Relaxed structures from a DFT study of a free-standing (112) film of 4 cation layers cut from tetragonal (P42/nmc) ZrO2; indexed on a 3.6 × 3.6 × 5.2 Å cell, bare

They can include metastable forms, forms that only their symmetry keeps from distorting, and reference structures, such as a clean host or a free molecule. Many lattices were held, and may come from another functional. Learned potentials proposed many of the starting structures, and made any amorphous part.

A film (16 O and 8 Zr atoms), relaxed in r2SCAN+rVV10:
24
Lattice="5.0837 0 0 0 7.2749 0 0 0 19.7" pbc="T T F"
O 4.124 2.224 7.011
O 4.124 5.862 7.011
O 1.725 2.223 7.066
O 1.725 5.86 7.066
Zr 2.997 0.405 7.394
Zr 2.997 4.042 7.394
Zr 0.404 2.223 8.556
Zr 0.404 5.861 8.556
O 4.384 0.405 8.825
O 4.383 4.042 8.825
O 1.762 0.404 8.979
O 1.762 4.042 8.979
O 0.772 2.223 10.721
O 0.772 5.861 10.721
O 3.234 2.223 10.874
O 3.234 5.86 10.874
Zr 2.129 0.405 11.143
Zr 2.129 4.042 11.143
Zr 4.62 2.223 12.305
Zr 4.62 5.86 12.305
O 0.807 0.405 12.633
O 0.807 4.042 12.633
O 3.492 0.404 12.689
O 3.492 4.041 12.689
